Relaxed structures from a DFT study of SiH3Cl adsorbed on TiN(111), with a full layer of NH in the places of the next N

They can include metastable forms and reference structures, such as a clean host or a free molecule. Learned potentials proposed many of the starting structures, and made any amorphous part.

A slab (ClH15N48O12SiTi48), relaxed in r2SCAN+rVV10 with the first 48 atoms held:
125
Lattice="10.3475 0 0 -5.1737 8.9612 0 0 0 27" pbc="T T F"
O 1.725 0 5
O 6.898 0 5
O -0.862 1.494 5
O 4.311 1.494 5
O 1.725 2.987 5
O 6.898 2.987 5
O -0.862 4.481 5
O 4.311 4.481 5
O -3.449 5.974 5
O 1.725 5.974 5
O -0.862 7.468 5
O 4.311 7.468 5
Ti 3.449 0 5.95
Ti 8.623 0 5.95
Ti 0.862 1.494 5.95
Ti 6.036 1.494 5.95
Ti -1.725 2.987 5.95
Ti 3.449 2.987 5.95
Ti 0.862 4.481 5.95
Ti 6.036 4.481 5.95
Ti -1.725 5.974 5.95
Ti 3.449 5.974 5.95
Ti -4.311 7.468 5.95
Ti 0.862 7.468 5.95
N 0 0 7.17
N 5.174 0 7.17
N 2.587 1.494 7.17
N 7.761 1.494 7.17
N 0 2.987 7.17
N 5.174 2.987 7.17
N -2.587 4.481 7.17
N 2.587 4.481 7.17
N 0 5.974 7.17
N 5.174 5.974 7.17
N -2.587 7.468 7.17
N 2.587 7.468 7.17
Ti 1.725 0 8.389
Ti 6.898 0 8.389
Ti -0.862 1.494 8.389
Ti 4.311 1.494 8.389
Ti 1.725 2.987 8.389
Ti 6.898 2.987 8.389
Ti -0.862 4.481 8.389
Ti 4.311 4.481 8.389
Ti -3.449 5.974 8.389
Ti 1.725 5.974 8.389
Ti -0.862 7.468 8.389
Ti 4.311 7.468 8.389
N 3.449 0 9.611
N 8.623 0 9.61
N 0.863 1.494 9.61
N 6.036 1.494 9.611
N -1.725 2.988 9.611
N 3.45 2.988 9.611
N 0.862 4.481 9.611
N 6.036 4.481 9.611
N -1.725 5.974 9.611
N 3.45 5.974 9.611
N -4.311 7.467 9.611
N 0.862 7.468 9.611
Ti 0 0.003 10.833
Ti 5.174 0.002 10.835
Ti 2.588 1.495 10.833
Ti 7.761 1.493 10.834
Ti 0.002 2.988 10.834
Ti 5.174 2.987 10.836
Ti -2.587 4.482 10.838
Ti 2.587 4.482 10.835
Ti 0.001 5.975 10.836
Ti 5.175 5.974 10.836
Ti -2.586 7.468 10.837
Ti 2.587 7.469 10.834
N 1.725 0.002 12.049
N -0.861 1.493 12.05
N 4.311 7.469 12.049
N 6.899 0 12.051
N 4.312 1.495 12.051
N 1.725 2.988 12.051
N 6.897 2.987 12.052
N -0.861 4.482 12.052
N 4.312 4.48 12.052
N -3.449 5.974 12.056
N 1.724 5.975 12.051
N -0.861 7.468 12.052
Ti 3.454 0.007 13.279
Ti 8.627 0.002 13.284
Ti 0.865 1.494 13.284
Ti 6.041 1.499 13.286
Ti -1.72 2.987 13.277
Ti 3.451 2.991 13.285
Ti 0.862 4.483 13.286
Ti 6.037 4.487 13.293
Ti -1.723 5.98 13.293
Ti 3.448 5.977 13.28
Ti -4.309 7.47 13.281
Ti 0.864 7.473 13.285
N 0.001 0 14.353
N 5.175 0.002 14.355
N 2.587 1.493 14.356
N 7.762 1.495 14.355
N 0 2.987 14.355
N 5.174 2.988 14.359
N -2.585 4.479 14.352
N 2.587 4.482 14.356
N 0 5.975 14.359
N 5.172 5.977 14.354
N -2.586 7.472 14.353
N 2.589 7.468 14.356
H 2.578 1.478 15.371
H 7.764 1.475 15.369
H 0 2.967 15.369
H 5.161 2.973 15.373
H 7.784 4.421 15.363
H 2.582 4.475 15.37
H 0.005 5.969 15.373
H 5.119 6.003 15.367
H -2.599 7.526 15.366
H 2.59 7.46 15.371
H 5.182 8.93 15.367
H -0.008 8.954 15.37
H 6.226 4.749 17.178
H -2.004 5.949 17.166
Cl -4.324 7.583 17.723
Si -3.311 5.794 17.84
H -3.122 5.474 19.271

A slab (ClH15N48O12SiTi48), relaxed in r2SCAN+rVV10 with the first 48 atoms held:
125
Lattice="10.3475 0 0 -5.1737 8.9612 0 0 0 27" pbc="T T F"
O 1.725 0 5
O 6.898 0 5
O -0.862 1.494 5
O 4.311 1.494 5
O 1.725 2.987 5
O 6.898 2.987 5
O -0.862 4.481 5
O 4.311 4.481 5
O -3.449 5.974 5
O 1.725 5.974 5
O -0.862 7.468 5
O 4.311 7.468 5
Ti 3.449 0 5.95
Ti 8.623 0 5.95
Ti 0.862 1.494 5.95
Ti 6.036 1.494 5.95
Ti -1.725 2.987 5.95
Ti 3.449 2.987 5.95
Ti 0.862 4.481 5.95
Ti 6.036 4.481 5.95
Ti -1.725 5.974 5.95
Ti 3.449 5.974 5.95
Ti -4.311 7.468 5.95
Ti 0.862 7.468 5.95
N 0 0 7.17
N 5.174 0 7.17
N 2.587 1.494 7.17
N 7.761 1.494 7.17
N 0 2.987 7.17
N 5.174 2.987 7.17
N -2.587 4.481 7.17
N 2.587 4.481 7.17
N 0 5.974 7.17
N 5.174 5.974 7.17
N -2.587 7.468 7.17
N 2.587 7.468 7.17
Ti 1.725 0 8.389
Ti 6.898 0 8.389
Ti -0.862 1.494 8.389
Ti 4.311 1.494 8.389
Ti 1.725 2.987 8.389
Ti 6.898 2.987 8.389
Ti -0.862 4.481 8.389
Ti 4.311 4.481 8.389
Ti -3.449 5.974 8.389
Ti 1.725 5.974 8.389
Ti -0.862 7.468 8.389
Ti 4.311 7.468 8.389
N 3.449 0.001 9.611
N 8.623 0.001 9.611
N 0.862 1.494 9.611
N 6.036 1.494 9.61
N -1.724 2.987 9.611
N 3.449 2.987 9.611
N 0.863 4.48 9.611
N 6.036 4.481 9.61
N -1.724 5.974 9.61
N 3.449 5.974 9.61
N -4.312 7.468 9.61
N 0.862 7.468 9.61
Ti 0 0.002 10.837
Ti 5.175 0.002 10.833
Ti 2.587 1.495 10.837
Ti 7.76 1.494 10.836
Ti 0.001 2.986 10.838
Ti 5.176 2.988 10.834
Ti -2.587 4.483 10.834
Ti 2.588 4.482 10.837
Ti -0.001 5.976 10.834
Ti 5.173 5.974 10.833
Ti -2.586 7.468 10.833
Ti 2.587 7.467 10.835
N -0.863 4.482 12.05
N -3.449 5.974 12.05
N -0.862 7.468 12.05
N 4.311 7.468 12.05
N 1.724 0.002 12.051
N 6.898 0.001 12.052
N -0.861 1.493 12.055
N 4.312 1.494 12.05
N 1.724 2.986 12.055
N 6.898 2.988 12.051
N 4.312 4.481 12.052
N 1.725 5.976 12.051
Ti 3.451 -0.001 13.277
Ti 8.625 0.006 13.285
Ti 0.864 1.498 13.303
Ti 6.034 1.497 13.286
Ti -1.727 2.991 13.28
Ti 3.449 2.992 13.285
Ti 0.867 4.488 13.281
Ti 6.036 4.484 13.283
Ti -1.721 5.976 13.286
Ti 3.454 5.981 13.286
Ti -4.306 7.469 13.277
Ti 0.866 7.473 13.283
N 5.172 0.001 14.356
N 2.589 1.493 14.357
N 7.759 1.495 14.355
N -0.002 2.993 14.352
N 5.173 2.987 14.357
N -2.586 4.481 14.357
N 2.588 4.484 14.355
N 0.001 5.974 14.357
N 5.176 5.977 14.356
N -2.585 7.467 14.35
N 2.589 7.47 14.357
N -5.173 8.959 14.357
H 2.642 1.446 15.369
H 7.746 1.484 15.369
H -0.038 3.035 15.363
H 5.168 2.98 15.372
H 2.588 4.479 15.369
H 7.746 4.478 15.371
H -0.006 5.977 15.371
H 5.18 5.975 15.371
H -2.603 7.477 15.364
H 2.581 7.461 15.372
H -0.018 8.948 15.37
H 5.172 8.877 15.367
H -0.598 1.543 17.174
H 1.519 2.741 17.184
Cl -3.449 8.865 17.706
Si 0.712 1.691 17.843
H 0.531 2 19.277

A slab (ClH15N48O12SiTi48), relaxed in r2SCAN+rVV10 with the first 48 atoms held:
125
Lattice="10.3475 0 0 -5.1737 8.9612 0 0 0 27" pbc="T T F"
O 1.725 0 5
O 6.898 0 5
O -0.862 1.494 5
O 4.311 1.494 5
O 1.725 2.987 5
O 6.898 2.987 5
O -0.862 4.481 5
O 4.311 4.481 5
O -3.449 5.974 5
O 1.725 5.974 5
O -0.862 7.468 5
O 4.311 7.468 5
Ti 3.449 0 5.95
Ti 8.623 0 5.95
Ti 0.862 1.494 5.95
Ti 6.036 1.494 5.95
Ti -1.725 2.987 5.95
Ti 3.449 2.987 5.95
Ti 0.862 4.481 5.95
Ti 6.036 4.481 5.95
Ti -1.725 5.974 5.95
Ti 3.449 5.974 5.95
Ti -4.311 7.468 5.95
Ti 0.862 7.468 5.95
N 0 0 7.17
N 5.174 0 7.17
N 2.587 1.494 7.17
N 7.761 1.494 7.17
N 0 2.987 7.17
N 5.174 2.987 7.17
N -2.587 4.481 7.17
N 2.587 4.481 7.17
N 0 5.974 7.17
N 5.174 5.974 7.17
N -2.587 7.468 7.17
N 2.587 7.468 7.17
Ti 1.725 0 8.389
Ti 6.898 0 8.389
Ti -0.862 1.494 8.389
Ti 4.311 1.494 8.389
Ti 1.725 2.987 8.389
Ti 6.898 2.987 8.389
Ti -0.862 4.481 8.389
Ti 4.311 4.481 8.389
Ti -3.449 5.974 8.389
Ti 1.725 5.974 8.389
Ti -0.862 7.468 8.389
Ti 4.311 7.468 8.389
N 3.449 0 9.611
N 8.623 0 9.611
N 0.862 1.493 9.611
N 6.036 1.494 9.61
N -1.725 2.987 9.61
N 3.45 2.988 9.61
N 0.862 4.481 9.61
N 6.036 4.481 9.611
N -1.725 5.974 9.611
N 3.45 5.975 9.611
N -4.311 7.468 9.611
N 0.863 7.468 9.61
Ti 0 0 10.837
Ti 5.175 0.001 10.833
Ti 2.588 1.495 10.833
Ti 7.761 1.496 10.834
Ti 0 2.989 10.833
Ti 5.173 2.987 10.834
Ti -2.586 4.481 10.836
Ti 2.587 4.48 10.834
Ti 0.002 5.975 10.834
Ti 5.175 5.977 10.839
Ti -2.587 7.468 10.837
Ti 2.587 7.469 10.836
N 4.312 1.495 12.05
N 1.725 2.988 12.05
N 4.311 4.48 12.05
N -0.861 7.468 12.05
N 6.898 0 12.052
N -0.863 1.494 12.05
N 6.899 2.987 12.051
N -0.862 4.481 12.052
N -3.449 5.976 12.055
N 1.724 5.974 12.051
N 4.313 7.469 12.055
N -3.45 8.96 12.052
Ti 3.451 0.008 13.277
Ti 8.625 0.001 13.284
Ti 0.868 1.499 13.277
Ti 6.04 1.496 13.284
Ti -1.72 2.987 13.286
Ti 3.452 2.993 13.286
Ti 0.863 4.485 13.283
Ti 6.041 4.481 13.281
Ti -1.724 5.977 13.284
Ti 3.447 5.979 13.281
Ti -4.309 7.472 13.304
Ti 0.86 7.472 13.286
N 0.001 0.004 14.357
N 5.172 0.001 14.356
N 2.588 1.496 14.35
N 7.763 1.493 14.357
N 0.001 2.986 14.356
N 5.175 2.989 14.357
N -2.586 4.479 14.355
N 2.588 4.482 14.357
N -0.001 5.976 14.357
N 5.171 5.971 14.352
N -2.584 7.47 14.357
N 2.586 7.468 14.355
H -0.004 0.064 15.369
H 2.571 1.466 15.364
H 7.754 1.483 15.372
H 0.006 2.969 15.371
H 5.168 2.967 15.371
H 2.572 4.466 15.371
H 7.762 4.464 15.369
H 5.135 5.909 15.363
H -0.006 5.964 15.372
H -2.526 7.498 15.369
H 2.572 7.46 15.369
H -0.019 8.957 15.371
H 6.72 6.192 17.171
H 4.624 7.427 17.179
Cl 1.805 0.061 17.709
Si 5.935 7.252 17.84
H 5.755 6.938 19.273

A slab (ClH15N48O12SiTi48), relaxed in rev-vdW-DF2 with the first 48 atoms held:
125
Lattice="10.362 0 0 -5.181 8.9737 0 0 0 27.0378" pbc="T T F"
O 1.727 0 5.007
O 6.908 0 5.007
O -0.863 1.496 5.007
O 4.317 1.496 5.007
O 1.727 2.991 5.007
O 6.908 2.991 5.007
O -0.863 4.487 5.007
O 4.317 4.487 5.007
O -3.454 5.982 5.007
O 1.727 5.982 5.007
O -0.863 7.479 5.007
O 4.317 7.479 5.007
Ti 3.454 0 5.958
Ti 8.635 0 5.958
Ti 0.863 1.496 5.958
Ti 6.045 1.496 5.958
Ti -1.727 2.991 5.958
Ti 3.454 2.991 5.958
Ti 0.863 4.487 5.958
Ti 6.045 4.487 5.958
Ti -1.727 5.982 5.958
Ti 3.454 5.982 5.958
Ti -4.317 7.479 5.958
Ti 0.863 7.479 5.958
N 0 0 7.18
N 5.181 0 7.18
N 2.591 1.496 7.18
N 7.772 1.496 7.18
N 0 2.991 7.18
N 5.181 2.991 7.18
N -2.591 4.487 7.18
N 2.591 4.487 7.18
N 0 5.982 7.18
N 5.181 5.982 7.18
N -2.591 7.479 7.18
N 2.591 7.479 7.18
Ti 1.727 0 8.401
Ti 6.908 0 8.401
Ti -0.863 1.496 8.401
Ti 4.317 1.496 8.401
Ti 1.727 2.991 8.401
Ti 6.908 2.991 8.401
Ti -0.863 4.487 8.401
Ti 4.317 4.487 8.401
Ti -3.454 5.982 8.401
Ti 1.727 5.982 8.401
Ti -0.863 7.479 8.401
Ti 4.317 7.479 8.401
N 3.454 0 9.624
N 8.635 0 9.623
N 0.864 1.496 9.623
N 6.044 1.496 9.624
N -1.727 2.992 9.624
N 3.454 2.992 9.624
N 0.863 4.488 9.624
N 6.045 4.487 9.624
N -1.727 5.983 9.624
N 3.454 5.983 9.624
N -4.317 7.478 9.623
N 0.863 7.479 9.624
Ti 0 0.003 10.849
Ti 2.591 1.498 10.849
Ti 7.772 1.496 10.85
Ti 0.002 2.993 10.85
Ti 2.591 7.48 10.849
Ti 5.182 0.002 10.851
Ti 5.182 2.992 10.852
Ti -2.59 4.489 10.854
Ti 2.591 4.489 10.85
Ti 0.001 5.984 10.852
Ti 5.182 5.983 10.852
Ti -2.589 7.479 10.852
N 1.727 0.002 12.065
N 6.908 0.001 12.068
N -0.863 1.495 12.066
N 4.318 1.497 12.068
N 1.727 2.992 12.068
N 6.907 2.992 12.068
N -0.862 4.488 12.068
N 4.318 4.487 12.068
N -3.453 5.983 12.071
N 1.727 5.983 12.067
N -0.863 7.479 12.068
N 4.317 7.479 12.065
Ti 3.458 0.006 13.295
Ti 8.639 0.001 13.3
Ti 0.866 1.496 13.299
Ti 6.048 1.501 13.301
Ti -1.723 2.991 13.293
Ti 3.455 2.995 13.3
Ti 0.862 4.489 13.301
Ti 6.045 4.492 13.307
Ti -1.726 5.988 13.307
Ti 3.452 5.985 13.295
Ti -4.315 7.48 13.295
Ti 0.865 7.482 13.3
N 0.001 -0.001 14.379
N 5.182 0.002 14.382
N 2.591 1.495 14.382
N 7.773 1.497 14.381
N -0.001 2.991 14.381
N 5.182 2.993 14.385
N -2.589 4.485 14.378
N 2.59 4.488 14.382
N 0 5.983 14.385
N 5.179 5.985 14.379
N -2.59 7.482 14.379
N 2.592 7.478 14.382
H 2.584 1.484 15.406
H 7.776 1.478 15.405
H 0.001 2.972 15.405
H 5.17 2.98 15.408
H 7.794 4.433 15.398
H 2.586 4.483 15.406
H 0.004 5.979 15.409
H 5.128 6.014 15.4
H -2.603 7.53 15.401
H 2.592 7.471 15.406
H 5.191 8.944 15.402
H -0.006 8.969 15.406
H 6.236 4.699 17.28
H -2.025 5.958 17.279
Cl 5.959 7.544 17.816
Si 7.023 5.768 17.95
H 7.21 5.458 19.392

A slab (ClH15N48O12SiTi48), relaxed in vdW-DF2 with the first 48 atoms held:
125
Lattice="10.6041 0 0 -5.3021 9.1834 0 0 0 27.6696" pbc="T T F"
O 1.768 0 5.124
O 7.069 0 5.124
O -0.883 1.531 5.124
O 4.418 1.531 5.124
O 1.768 3.061 5.124
O 7.069 3.061 5.124
O -0.883 4.592 5.124
O 4.418 4.592 5.124
O -3.535 6.122 5.124
O 1.768 6.122 5.124
O -0.883 7.653 5.124
O 4.418 7.653 5.124
Ti 3.534 0 6.098
Ti 8.837 0 6.098
Ti 0.883 1.531 6.098
Ti 6.186 1.531 6.098
Ti -1.768 3.061 6.098
Ti 3.534 3.061 6.098
Ti 0.883 4.592 6.098
Ti 6.186 4.592 6.098
Ti -1.768 6.122 6.098
Ti 3.534 6.122 6.098
Ti -4.418 7.653 6.098
Ti 0.883 7.653 6.098
N 0 0 7.348
N 5.302 0 7.348
N 2.651 1.531 7.348
N 7.953 1.531 7.348
N 0 3.061 7.348
N 5.302 3.061 7.348
N -2.651 4.592 7.348
N 2.651 4.592 7.348
N 0 6.122 7.348
N 5.302 6.122 7.348
N -2.651 7.653 7.348
N 2.651 7.653 7.348
Ti 1.768 0 8.597
Ti 7.069 0 8.597
Ti -0.883 1.531 8.597
Ti 4.418 1.531 8.597
Ti 1.768 3.061 8.597
Ti 7.069 3.061 8.597
Ti -0.883 4.592 8.597
Ti 4.418 4.592 8.597
Ti -3.535 6.122 8.597
Ti 1.768 6.122 8.597
Ti -0.883 7.653 8.597
Ti 4.418 7.653 8.597
N 3.535 0 9.848
N 8.837 0 9.847
N 0.884 1.531 9.847
N 6.186 1.531 9.848
N -1.767 3.062 9.848
N 3.535 3.062 9.848
N 0.884 4.592 9.847
N 6.186 4.592 9.848
N -1.767 6.122 9.848
N 3.535 6.123 9.847
N -4.418 7.653 9.847
N 0.883 7.653 9.848
Ti 0 0.003 11.101
Ti 5.303 0.002 11.103
Ti 2.652 1.532 11.102
Ti 7.954 1.53 11.102
Ti 0.002 3.063 11.102
Ti 5.303 3.061 11.104
Ti -2.651 4.593 11.106
Ti 2.651 4.593 11.102
Ti 0.002 6.123 11.104
Ti 5.303 6.123 11.104
Ti -2.65 7.654 11.104
Ti 2.651 7.655 11.101
N 1.767 0.001 12.344
N 7.07 0 12.347
N -0.883 1.53 12.345
N 4.419 1.531 12.346
N 1.768 3.061 12.346
N 7.068 3.061 12.346
N -0.883 4.593 12.347
N 4.418 4.591 12.346
N -3.535 6.122 12.349
N 1.767 6.123 12.346
N -0.883 7.653 12.347
N 4.418 7.654 12.343
Ti 3.539 0.006 13.61
Ti 8.841 0.001 13.617
Ti 0.886 1.53 13.616
Ti 6.19 1.536 13.616
Ti -1.764 3.061 13.608
Ti 3.536 3.066 13.615
Ti 0.883 4.594 13.617
Ti 6.186 4.597 13.621
Ti -1.766 6.127 13.62
Ti 3.532 6.125 13.608
Ti -4.416 7.654 13.611
Ti 0.885 7.657 13.616
N 5.302 0.001 14.695
N 2.651 1.53 14.695
N 7.954 1.531 14.695
N 0 3.061 14.694
N 5.302 3.062 14.698
N -2.65 4.59 14.692
N 2.651 4.593 14.694
N -0.001 6.123 14.698
N 5.299 6.123 14.689
N -2.651 7.657 14.692
N 2.653 7.652 14.695
N -5.301 9.182 14.693
H 2.646 1.524 15.714
H 7.957 1.52 15.714
H 0 3.047 15.714
H 5.295 3.055 15.717
H 7.964 4.546 15.709
H 2.65 4.593 15.714
H 0.003 6.121 15.718
H 5.249 6.151 15.706
H 2.656 7.644 15.715
H -2.649 7.692 15.71
H -0.002 9.182 15.715
H 5.313 9.159 15.713
H 6.625 4.803 17.713
H -2.194 6.451 17.715
Cl 5.744 7.542 18.188
Si -3.441 6.009 18.37
H -3.218 5.768 19.807
